Relaxed structures from a DFT study of these cases:
- isopropoxodimethylaluminium adsorbed on a full inhibitor layer of (dimethylamino)trimethylsilane (bound by SiMe3(NMe2) + H* → SiC3H9* + C2H7N; 2.7 per nm²) on amorphous Al2O3 with 7.2 OH per nm²
- the reaction O-H* + AlMe2(OiPr) → O-AlMe2* + iPrOH (AlMe2(OiPr) = isopropoxodimethylaluminium) at a full inhibitor layer of (dimethylamino)trimethylsilane (bound by SiMe3(NMe2) + H* → SiC3H9* + C2H7N; 2.7 per nm²) on amorphous Al2O3 with 7.2 OH per nm²
- the reaction O-H* + AlMe2(OiPr) → O-AlMe(OiPr)* + CH4 (AlMe2(OiPr) = isopropoxodimethylaluminium) at a full inhibitor layer of (dimethylamino)trimethylsilane (bound by SiMe3(NMe2) + H* → SiC3H9* + C2H7N; 2.7 per nm²) on amorphous Al2O3 with 7.2 OH per nm²
- the reaction O-[C3H9Si]* + AlMe2(OiPr) → O-AlMe(OiPr)* + [C3H9Si]Me (AlMe2(OiPr) = isopropoxodimethylaluminium) at a full inhibitor layer of (dimethylamino)trimethylsilane (bound by SiMe3(NMe2) + H* → SiC3H9* + C2H7N; 2.7 per nm²) on amorphous Al2O3 with 7.2 OH per nm²
- isopropoxodimethylaluminium adsorbed on a full inhibitor layer of (dimethylamino)trimethylsilane (bound by SiMe3(NMe2) + H* → SiC3H9* + C2H7N; 2.7 per nm²), less one molecule per cell, on amorphous Al2O3 with 7.2 OH per nm²
- the reaction O-H* + AlMe2(OiPr) → O-AlMe2* + iPrOH (AlMe2(OiPr) = isopropoxodimethylaluminium) at a full inhibitor layer of (dimethylamino)trimethylsilane (bound by SiMe3(NMe2) + H* → SiC3H9* + C2H7N; 2.7 per nm²), less one molecule per cell, on amorphous Al2O3 with 7.2 OH per nm²
- the reaction O-H* + AlMe2(OiPr) → O-AlMe(OiPr)* + CH4 (AlMe2(OiPr) = isopropoxodimethylaluminium) at a full inhibitor layer of (dimethylamino)trimethylsilane (bound by SiMe3(NMe2) + H* → SiC3H9* + C2H7N; 2.7 per nm²), less one molecule per cell, on amorphous Al2O3 with 7.2 OH per nm²
- the reaction O-[C3H9Si]* + AlMe2(OiPr) → O-AlMe(OiPr)* + [C3H9Si]Me (AlMe2(OiPr) = isopropoxodimethylaluminium) at a full inhibitor layer of (dimethylamino)trimethylsilane (bound by SiMe3(NMe2) + H* → SiC3H9* + C2H7N; 2.7 per nm²), less one molecule per cell, on amorphous Al2O3 with 7.2 OH per nm²

They can include metastable forms and reference structures, such as a clean host or a free molecule. Learned potentials proposed many of the starting structures, and made any amorphous part.

A slab (Al37C11H43O62Si2), relaxed in r2SCAN+rVV10 with the first 52 atoms held:
155
Lattice="10.3634 0 0 -0.0736 10.699 0 0 0 27.5" pbc="T T F"
H 0.559 4.656 6
H 9.607 0.713 6.199
H 5.632 10.403 6.731
O 0.467 5.129 6.829
O 9.748 10.666 6.761
H 9.216 6.821 7.071
O 5.081 10.394 7.52
H 5.85 3.325 7.611
H 1.074 0.032 7.696
O 8.667 6.339 7.703
O 9.895 2.857 7.856
O 7.309 9.059 7.923
O 7.394 1.112 8.008
O 5.21 2.731 8.013
O 2.407 3.369 8.13
Al 9.449 4.684 8.081
Al 1.776 5.05 8.104
O 2.843 6.349 8.106
Al 8.641 10.293 8.097
O 1.708 0.529 8.281
Al 1.059 2.227 8.485
Al 5.694 1.061 8.626
O 7.882 4.029 8.639
O 9.609 8.793 8.656
Al 8.473 2.212 8.85
Al 5.698 9.097 8.78
Al 8.071 7.672 8.858
O 3.776 9.044 9.201
Al 3.864 3.176 9.336
O 0.419 4.942 9.326
O 9.387 0.712 9.424
Al 3.141 7.388 9.432
O 4.031 1.361 9.509
O 6.329 7.542 9.528
Al 2.936 10.63 9.5
O 5.972 10.427 9.972
Al 6.879 4.149 10.114
O 0.801 2.328 10.245
O 5.134 4.168 10.174
Al 10.305 8.272 10.16
O 1.593 7.613 10.329
O 9.011 7.104 10.36
O 7.605 2.534 10.503
O 2.728 4.054 10.619
Al 0.226 0.58 10.739
O 4.096 6.629 10.674
Al 0.954 4.024 10.781
O 1.936 10.629 10.955
O 7.274 5.504 11.122
Al 5.875 6.843 11.183
O 9.971 9.604 11.252
Al 4.009 4.947 11.604
Al 8.88 5.919 11.685
Al 5.928 10.15 11.687
O 10.057 4.551 11.955
Al 8.079 1.785 12.057
Al 1.988 7.296 12.076
O 9.821 1.356 12.221
O 6.333 8.414 12.18
O 7.219 0.359 12.451
O 2.446 5.665 12.52
O 5.23 5.943 12.607
O 4.432 10.538 12.646
O 4.547 3.53 12.733
O 0.291 7.491 12.729
Al 2.541 10.397 12.702
Al 10.037 9.176 12.904
O 2.772 8.536 13.069
O 7.628 3.046 13.187
O 2.298 1.417 13.313
O 8.626 5.947 13.49
O 0.867 10.211 13.564
Al 0.403 1.205 13.744
Al 3.492 2.58 13.77
Al 6.014 3.264 13.782
Al 9.687 4.367 13.81
Al 7.02 8.518 13.838
O 8.783 8.669 14.008
Al 2.253 5.36 14.248
Al 5.135 6.095 14.304
Al 5.042 0.125 14.355
O 0.299 2.921 14.353
O 5.016 1.882 14.522
O 0.548 5.531 14.534
Al 9.988 7.068 14.464
H 1.246 3.258 14.62
O 2.637 3.763 14.688
O 3.49 6.526 14.813
O 6.482 7.127 14.778
O 6.478 9.961 14.767
O 6.053 4.679 14.897
Al 2.901 8.287 14.902
O 9.41 0.911 14.992
Al 7.638 5.633 15.047
O 3.554 10.037 15.159
O 8.642 4.153 15.315
O 1.084 8.024 15.309
Al 7.967 10.624 15.595
Al 9.025 2.504 15.875
O 8.855 6.755 15.913
O 7.453 1.546 16.189
H 0.85 8.334 16.193
H 1.451 1.239 16.299
H 8.528 7.609 16.256
H 3.168 1.756 16.48
H 6.621 1.72 16.636
H 1.878 2.937 16.587
O 3.607 8.241 16.664
C 2.141 1.914 16.804
O 8.384 9.457 16.811
Al 3.48 10.025 17.015
H 0.539 5.524 17.173
H 5.321 2.926 17.348
H 3.439 7.508 17.258
O 4.909 0.312 17.428
O 9.774 2.618 17.412
H 0.942 9.917 17.596
H 2.051 1.736 17.867
H 1.881 4.603 17.878
C 0.892 5.023 18.077
H 6.434 7.451 18.102
C 1.883 9.926 18.161
C 5.029 2.572 18.342
H 7.892 4.887 18.345
H 9.234 6.86 18.437
H 5.726 9.044 18.356
Si 8.209 9.124 18.416
H 3.965 2.782 18.454
H 6.403 0.958 18.633
C 5.317 1.085 18.55
Si 10.061 3.674 18.611
H 0.089 8.096 18.747
C 6.518 8.374 18.686
H 1.933 8.984 18.718
H 1.829 0.016 18.902
H 8.557 0.868 18.867
H 0.998 5.771 18.867
C 9.42 7.809 18.934
H 5.571 3.163 19.083
C 8.416 4.386 19.164
H 7.783 3.563 19.508
C 8.539 10.647 19.452
H 6.357 8.118 19.737
H 9.557 10.59 19.845
C 4.705 0.614 19.861
H 3.63 0.801 19.88
H 1.388 2.321 19.873
H 8.51 5.099 19.985
H 9.322 7.644 20.012
H 4.803 10.247 20.019
C 0.45 2.832 20.106
H 7.932 0.032 20.303
H 10.134 2.098 20.542
H 5.155 1.157 20.696
H 0.672 3.579 20.874

A slab (Al37C10H39O62Si2), relaxed in r2SCAN+rVV10 with the first 52 atoms held:
150
Lattice="10.3634 0 0 -0.0736 10.699 0 0 0 27.5" pbc="T T F"
H 0.559 4.656 6
H 9.607 0.713 6.199
H 5.632 10.403 6.731
O 0.467 5.129 6.829
O 9.748 10.666 6.761
H 9.216 6.821 7.071
O 5.081 10.394 7.52
H 5.85 3.325 7.611
H 1.074 0.032 7.696
O 8.667 6.339 7.703
O 9.895 2.857 7.856
O 7.309 9.059 7.923
O 7.394 1.112 8.008
O 5.21 2.731 8.013
O 2.407 3.369 8.13
Al 9.449 4.684 8.081
Al 1.776 5.05 8.104
O 2.843 6.349 8.106
Al 8.641 10.293 8.097
O 1.708 0.529 8.281
Al 1.059 2.227 8.485
Al 5.694 1.061 8.626
O 7.882 4.029 8.639
O 9.609 8.793 8.656
Al 8.473 2.212 8.85
Al 5.698 9.097 8.78
Al 8.071 7.672 8.858
O 3.776 9.044 9.201
Al 3.864 3.176 9.336
O 0.419 4.942 9.326
O 9.387 0.712 9.424
Al 3.141 7.388 9.432
O 4.031 1.361 9.509
O 6.329 7.542 9.528
Al 2.936 10.63 9.5
O 5.972 10.427 9.972
Al 6.879 4.149 10.114
O 0.801 2.328 10.245
O 5.134 4.168 10.174
Al 10.305 8.272 10.16
O 1.593 7.613 10.329
O 9.011 7.104 10.36
O 7.605 2.534 10.503
O 2.728 4.054 10.619
Al 0.226 0.58 10.739
O 4.096 6.629 10.674
Al 0.954 4.024 10.781
O 1.936 10.629 10.955
O 7.274 5.504 11.122
Al 5.875 6.843 11.183
O 9.971 9.604 11.252
Al 4.009 4.947 11.604
Al 8.887 5.927 11.688
Al 5.933 10.141 11.668
O 10.058 4.547 11.956
Al 8.069 1.797 12.064
Al 1.98 7.261 12.074
O 9.812 1.361 12.221
O 6.346 8.419 12.181
O 7.161 0.399 12.471
O 2.47 5.645 12.571
O 5.226 5.955 12.616
O 4.43 10.537 12.579
O 0.267 7.445 12.678
Al 2.551 10.39 12.696
O 4.51 3.548 12.767
Al 10.063 9.145 12.895
O 2.739 8.521 13.05
O 7.612 3.069 13.176
O 2.304 1.412 13.343
O 8.615 5.936 13.493
O 0.87 10.21 13.557
Al 0.402 1.201 13.743
Al 3.482 2.585 13.826
Al 6.002 3.284 13.782
Al 9.687 4.366 13.807
Al 7.04 8.52 13.842
O 8.798 8.63 13.978
Al 5.121 0.131 14.252
Al 2.265 5.342 14.312
Al 5.121 6.125 14.315
O 0.302 2.918 14.376
Al 9.951 7.048 14.442
O 5.032 1.874 14.513
O 0.549 5.53 14.527
H 1.234 3.248 14.7
O 2.636 3.737 14.809
O 6.479 7.141 14.784
O 6.532 9.981 14.763
O 6.032 4.695 14.902
O 3.481 6.57 14.874
Al 2.828 8.304 14.896
O 9.394 0.929 14.967
O 3.677 9.965 15.033
Al 7.623 5.626 15.052
O 0.991 8.042 15.235
O 8.635 4.152 15.305
Al 7.968 10.673 15.625
Al 9.1 2.53 15.87
O 8.835 6.742 15.919
H 0.7 8.567 15.992
O 7.525 1.59 16.284
H 8.505 7.596 16.255
H 0.909 0.013 16.609
H 1.806 1.505 16.693
H 6.736 1.79 16.791
O 3.124 8.46 16.784
O 8.454 9.487 16.784
Al 3.375 10.257 16.801
H 0.894 5.621 16.994
C 1.768 0.487 17.098
H 4.913 2.862 17.138
O 9.979 2.715 17.328
O 4.913 0.206 17.449
H 2.182 4.467 17.378
H 2.748 7.846 17.418
C 1.323 5.006 17.789
H 3.428 2.47 17.996
H 1.479 0.614 18.144
C 4.513 2.52 18.097
H 8.469 5.318 18.133
H 10.208 7.367 18.1
Si 0.035 3.811 18.45
H 0.671 8.909 18.434
Si 8.587 9.238 18.404
C 5.076 1.158 18.489
H 7.065 7.268 18.478
H 6.16 1.27 18.647
H 1.68 5.662 18.589
C 10.173 8.284 18.691
H 6.19 8.793 18.656
H 9.451 0.834 18.839
H 4.751 3.27 18.856
C 7.097 8.255 18.947
C 8.873 4.759 18.981
C 8.781 0.139 19.349
H 8.1 4.072 19.338
H 7.816 0.635 19.469
H 3.4 0.537 19.701
H 1.661 2.394 19.701
H 10.28 8.001 19.742
C 4.484 0.652 19.795
H 9.077 5.476 19.78
C 0.772 2.976 19.955
H 7.076 8.103 20.03
H 4.843 10.385 20.059
H 0.062 2.307 20.444
H 9.105 10.652 20.351
H 4.677 1.352 20.611
H 1.076 3.731 20.686

A slab (Al36C6H30O61Si2), relaxed in r2SCAN+rVV10 with the first 52 atoms held:
135
Lattice="10.3634 0 0 -0.0736 10.699 0 0 0 27.5" pbc="T T F"
H 0.559 4.656 6
H 9.607 0.713 6.199
H 5.632 10.403 6.731
O 0.467 5.129 6.829
O 9.748 10.666 6.761
H 9.216 6.821 7.071
O 5.081 10.394 7.52
H 5.85 3.325 7.611
H 1.074 0.032 7.696
O 8.667 6.339 7.703
O 9.895 2.857 7.856
O 7.309 9.059 7.923
O 7.394 1.112 8.008
O 5.21 2.731 8.013
O 2.407 3.369 8.13
Al 9.449 4.684 8.081
Al 1.776 5.05 8.104
O 2.843 6.349 8.106
Al 8.641 10.293 8.097
O 1.708 0.529 8.281
Al 1.059 2.227 8.485
Al 5.694 1.061 8.626
O 7.882 4.029 8.639
O 9.609 8.793 8.656
Al 8.473 2.212 8.85
Al 5.698 9.097 8.78
Al 8.071 7.672 8.858
O 3.776 9.044 9.201
Al 3.864 3.176 9.336
O 0.419 4.942 9.326
O 9.387 0.712 9.424
Al 3.141 7.388 9.432
O 4.031 1.361 9.509
O 6.329 7.542 9.528
Al 2.936 10.63 9.5
O 5.972 10.427 9.972
Al 6.879 4.149 10.114
O 0.801 2.328 10.245
O 5.134 4.168 10.174
Al 10.305 8.272 10.16
O 1.593 7.613 10.329
O 9.011 7.104 10.36
O 7.605 2.534 10.503
O 2.728 4.054 10.619
Al 0.226 0.58 10.739
O 4.096 6.629 10.674
Al 0.954 4.024 10.781
O 1.936 10.629 10.955
O 7.274 5.504 11.122
Al 5.875 6.843 11.183
O 9.971 9.604 11.252
Al 4.009 4.947 11.604
Al 5.879 10.122 11.641
Al 8.893 5.927 11.702
O 10.065 4.55 11.953
Al 8.006 1.817 12.091
Al 1.993 7.276 12.082
O 9.727 1.312 12.203
O 6.371 8.455 12.197
O 4.38 10.545 12.5
O 6.87 0.558 12.58
O 2.479 5.651 12.569
O 5.236 5.975 12.621
O 0.28 7.435 12.668
Al 2.546 10.395 12.687
O 4.495 3.598 12.803
Al 10.098 9.138 12.902
O 2.747 8.53 13.072
O 7.607 3.121 13.176
O 2.299 1.438 13.298
O 8.624 5.928 13.508
O 0.889 10.236 13.526
Al 0.375 1.222 13.716
Al 3.506 2.546 13.788
Al 6.013 3.342 13.807
Al 9.699 4.342 13.824
Al 7.071 8.522 13.878
Al 5.357 0.235 14.039
O 8.823 8.612 13.962
Al 2.26 5.395 14.303
Al 5.143 6.158 14.324
O 0.22 2.886 14.359
Al 9.957 7.045 14.448
O 5.058 1.914 14.497
O 0.556 5.522 14.535
H 1.621 3.336 14.832
O 2.581 3.709 14.792
O 6.502 7.154 14.806
O 6.622 10.004 14.791
O 9.427 0.837 14.949
O 6.036 4.726 14.928
O 3.498 6.554 14.88
Al 2.85 8.344 14.946
O 3.885 10.002 14.908
Al 7.652 5.624 15.091
O 0.987 8.044 15.188
O 8.65 4.154 15.353
Al 8.036 10.663 15.701
Al 9.27 2.514 15.78
O 8.86 6.75 15.941
H 3.898 10.084 15.878
H 0.815 8.376 16.079
O 7.645 1.611 16.328
H 8.537 7.603 16.292
O 3.058 8.603 16.692
O 8.407 9.443 16.859
H 7.088 1.867 17.064
H 0.958 5.509 17.05
O 10.226 2.557 17.211
H 2.918 7.881 17.305
H 2.38 4.493 17.371
C 1.466 4.905 17.807
H 8.663 4.952 18.345
H 0.094 7.662 18.294
Si 0.315 3.55 18.412
H 0.701 9.325 18.433
Si 8.58 9.253 18.484
H 1.753 5.562 18.633
H 7.482 7.028 18.575
H 6.309 8.329 18.804
C -0.055 8.623 18.798
H 8.983 0.97 18.901
C 9.162 4.382 19.133
C 7.321 7.998 19.051
C 8.362 0.186 19.342
H 7.314 0.489 19.263
H 2.066 2.037 19.288
H 8.451 3.651 19.528
C 1.205 2.554 19.72
H 9.406 5.078 19.939
H 0.133 8.459 19.862
H 7.367 7.838 20.131
H 0.554 1.796 20.161
H 8.599 0.125 20.408
H 1.57 3.191 20.529

A slab (Al37C11H43O62Si2), relaxed in r2SCAN+rVV10 with the first 52 atoms held:
155
Lattice="10.3634 0 0 -0.0736 10.699 0 0 0 27.5" pbc="T T F"
H 0.559 4.656 6
H 9.607 0.713 6.199
H 5.632 10.403 6.731
O 0.467 5.129 6.829
O 9.748 10.666 6.761
H 9.216 6.821 7.071
O 5.081 10.394 7.52
H 5.85 3.325 7.611
H 1.074 0.032 7.696
O 8.667 6.339 7.703
O 9.895 2.857 7.856
O 7.309 9.059 7.923
O 7.394 1.112 8.008
O 5.21 2.731 8.013
O 2.407 3.369 8.13
Al 9.449 4.684 8.081
Al 1.776 5.05 8.104
O 2.843 6.349 8.106
Al 8.641 10.293 8.097
O 1.708 0.529 8.281
Al 1.059 2.227 8.485
Al 5.694 1.061 8.626
O 7.882 4.029 8.639
O 9.609 8.793 8.656
Al 8.473 2.212 8.85
Al 5.698 9.097 8.78
Al 8.071 7.672 8.858
O 3.776 9.044 9.201
Al 3.864 3.176 9.336
O 0.419 4.942 9.326
O 9.387 0.712 9.424
Al 3.141 7.388 9.432
O 4.031 1.361 9.509
O 6.329 7.542 9.528
Al 2.936 10.63 9.5
O 5.972 10.427 9.972
Al 6.879 4.149 10.114
O 0.801 2.328 10.245
O 5.134 4.168 10.174
Al 10.305 8.272 10.16
O 1.593 7.613 10.329
O 9.011 7.104 10.36
O 7.605 2.534 10.503
O 2.728 4.054 10.619
Al 0.226 0.58 10.739
O 4.096 6.629 10.674
Al 0.954 4.024 10.781
O 1.936 10.629 10.955
O 7.274 5.504 11.122
Al 5.875 6.843 11.183
O 9.971 9.604 11.252
Al 4.009 4.947 11.604
Al 5.878 10.126 11.639
Al 8.892 5.924 11.7
O 10.082 4.576 11.956
Al 8.006 1.826 12.097
Al 2.007 7.282 12.089
O 9.717 1.296 12.199
O 6.37 8.459 12.194
O 4.383 10.565 12.492
O 6.865 0.562 12.588
O 2.486 5.645 12.587
O 5.237 5.973 12.621
O 0.306 7.46 12.695
Al 2.555 10.421 12.685
O 4.493 3.586 12.779
Al 10.109 9.163 12.906
O 2.765 8.547 13.066
O 7.589 3.131 13.169
O 2.303 1.476 13.317
O 8.647 5.952 13.508
O 0.911 10.258 13.515
Al 0.378 1.246 13.712
Al 3.511 2.576 13.816
Al 6.004 3.364 13.798
Al 9.735 4.374 13.843
Al 7.081 8.536 13.868
Al 5.378 0.264 14.017
O 8.832 8.641 13.972
O 0.141 2.883 14.314
Al 2.278 5.399 14.324
Al 5.142 6.172 14.322
O 5.067 1.93 14.51
Al 9.983 7.071 14.456
O 0.584 5.545 14.581
O 6.506 7.169 14.794
O 6.617 10.008 14.79
O 2.873 3.835 14.919
O 6.039 4.744 14.931
O 3.505 6.603 14.876
Al 2.868 8.376 14.935
O 3.886 10.038 14.897
O 9.474 0.786 14.975
Al 7.66 5.648 15.082
O 1.009 8.085 15.206
O 8.657 4.197 15.366
Al 9.281 2.533 15.729
Al 8.033 10.683 15.69
H 2.644 3.553 15.884
O 8.864 6.793 15.928
H 3.917 10.12 15.865
H 0.843 8.394 16.105
O 7.629 1.659 16.22
H 8.544 7.638 16.291
O 3.118 8.621 16.692
H 6.958 1.981 16.822
O 8.299 9.519 16.955
H 4.652 3.064 17.072
H 3.796 5.412 17.071
O 10.196 2.512 17.194
O 2.62 3.068 17.309
H 2.982 7.891 17.296
H 5.974 7.517 17.501
H 0.457 5.479 17.642
H 5.445 10.53 17.654
Al 1.301 2.035 17.814
C 3.922 3.386 17.829
H 8.126 4.204 17.858
C 4.027 4.89 18
H 7.432 6.78 18.193
H 2.428 10.5 18.204
H 5.039 5.169 18.298
H 9.975 6.878 18.293
C 6.695 7.575 18.322
Si 7.477 9.271 18.354
C 6.094 10.521 18.535
C 0.198 6 18.568
H 0.716 10.388 18.58
C 1.667 0.335 18.669
H 6.549 0.831 18.704
H 3.329 5.229 18.771
C 8.067 4.157 18.948
H 4.105 1.582 19.02
C 4.197 2.661 19.132
H 1.117 6.346 19.052
H 7.946 3.107 19.224
H 7.185 4.707 19.282
H 6.156 7.38 19.254
H 5.46 10.266 19.389
H 5.21 2.884 19.471
H 1.367 3.545 19.612
H 1.893 0.44 19.734
Si 9.63 4.857 19.72
H 9.466 8.757 19.77
C 8.621 9.447 19.818
H 3.505 2.994 19.911
H 9.026 10.461 19.867
H -0.003 2.474 20.06
C 0.447 3.459 20.205
H 8.088 9.255 20.753
H 8.448 6.589 21.047
H 0.77 3.516 21.247
C 9.152 5.785 21.278
H 10.02 6.236 21.765
H 8.671 5.121 22.001

A slab (Al37C7H31O62Si), relaxed in r2SCAN+rVV10 with the first 52 atoms held:
138
Lattice="10.3634 0 0 -0.0736 10.699 0 0 0 27.5" pbc="T T F"
H 0.559 4.656 6
H 9.607 0.713 6.199
H 5.632 10.403 6.731
O 0.467 5.129 6.829
O 9.748 10.666 6.761
H 9.216 6.821 7.071
O 5.081 10.394 7.52
H 5.85 3.325 7.611
H 1.074 0.032 7.696
O 8.667 6.339 7.703
O 9.895 2.857 7.856
O 7.309 9.059 7.923
O 7.394 1.112 8.008
O 5.21 2.731 8.013
O 2.407 3.369 8.13
Al 9.449 4.684 8.081
Al 1.776 5.05 8.104
O 2.843 6.349 8.106
Al 8.641 10.293 8.097
O 1.708 0.529 8.281
Al 1.059 2.227 8.485
Al 5.694 1.061 8.626
O 7.882 4.029 8.639
O 9.609 8.793 8.656
Al 8.473 2.212 8.85
Al 5.698 9.097 8.78
Al 8.071 7.672 8.858
O 3.776 9.044 9.201
Al 3.864 3.176 9.336
O 0.419 4.942 9.326
O 9.387 0.712 9.424
Al 3.141 7.388 9.432
O 4.031 1.361 9.509
O 6.329 7.542 9.528
Al 2.936 10.63 9.5
O 5.972 10.427 9.972
Al 6.879 4.149 10.114
O 0.801 2.328 10.245
O 5.134 4.168 10.174
Al 10.305 8.272 10.16
O 1.593 7.613 10.329
O 9.011 7.104 10.36
O 7.605 2.534 10.503
O 2.728 4.054 10.619
Al 0.226 0.58 10.739
O 4.096 6.629 10.674
Al 0.954 4.024 10.781
O 1.936 10.629 10.955
O 7.274 5.504 11.122
Al 5.875 6.843 11.183
O 9.971 9.604 11.252
Al 4.009 4.947 11.604
Al 5.877 10.124 11.638
Al 8.893 5.924 11.703
O 10.083 4.573 11.96
Al 8.004 1.826 12.097
Al 2.005 7.286 12.086
O 9.717 1.297 12.2
O 6.368 8.457 12.194
O 4.379 10.562 12.489
O 6.861 0.563 12.586
O 2.49 5.653 12.583
O 5.236 5.975 12.624
O 0.302 7.456 12.69
Al 2.551 10.421 12.683
O 4.495 3.585 12.775
Al 10.107 9.16 12.907
O 2.763 8.547 13.066
O 7.585 3.129 13.171
O 2.299 1.474 13.31
O 8.646 5.947 13.512
O 0.908 10.256 13.517
Al 0.375 1.243 13.719
Al 3.507 2.573 13.804
Al 6.001 3.364 13.799
Al 9.736 4.368 13.849
Al 7.079 8.531 13.869
Al 5.375 0.262 14.013
O 8.83 8.635 13.971
O 0.141 2.878 14.33
Al 2.278 5.412 14.315
Al 5.142 6.173 14.325
O 5.06 1.928 14.507
Al 9.979 7.066 14.455
O 0.585 5.543 14.579
O 6.51 7.164 14.801
O 6.61 10.002 14.783
O 2.863 3.838 14.891
O 6.034 4.742 14.936
O 3.506 6.607 14.893
Al 2.862 8.384 14.936
O 3.888 10.034 14.896
O 9.46 0.784 14.972
Al 7.663 5.642 15.09
O 1.003 8.084 15.195
O 8.652 4.188 15.368
Al 9.267 2.522 15.733
Al 8.025 10.669 15.686
H 2.585 3.629 15.856
O 8.875 6.782 15.941
H 3.921 10.115 15.865
H 0.833 8.42 16.083
O 7.616 1.639 16.228
H 8.552 7.632 16.292
O 3.069 8.652 16.701
H 6.946 1.953 16.836
O 8.296 9.479 16.921
H 4.064 4.747 17.02
H 4.849 2.429 17.131
O 10.15 2.491 17.221
O 2.47 3.528 17.345
H 3.044 7.902 17.293
H 5.909 7.626 17.565
C 3.699 4.099 17.827
Al 1.162 2.676 18.116
C 4.727 3.006 18.052
H 5.647 10.667 18.105
H 7.315 6.731 18.184
H 5.691 3.443 18.326
C 6.666 7.594 18.355
Si 7.633 9.199 18.393
H 2.677 5.701 18.842
C 6.449 10.578 18.846
H 7.038 0.84 18.922
H 4.416 2.329 18.852
C 3.448 4.956 19.053
H 4.361 5.482 19.339
H 6.153 7.44 19.308
H 9.721 8.319 19.385
C 9 9.095 19.656
H 9.539 10.044 19.713
H 5.971 10.382 19.81
H 1.277 0.866 19.864
C 1.397 1.953 19.9
H 3.124 4.35 19.902
H 2.367 2.158 20.355
H 0.623 2.325 20.577
H 8.62 8.864 20.654
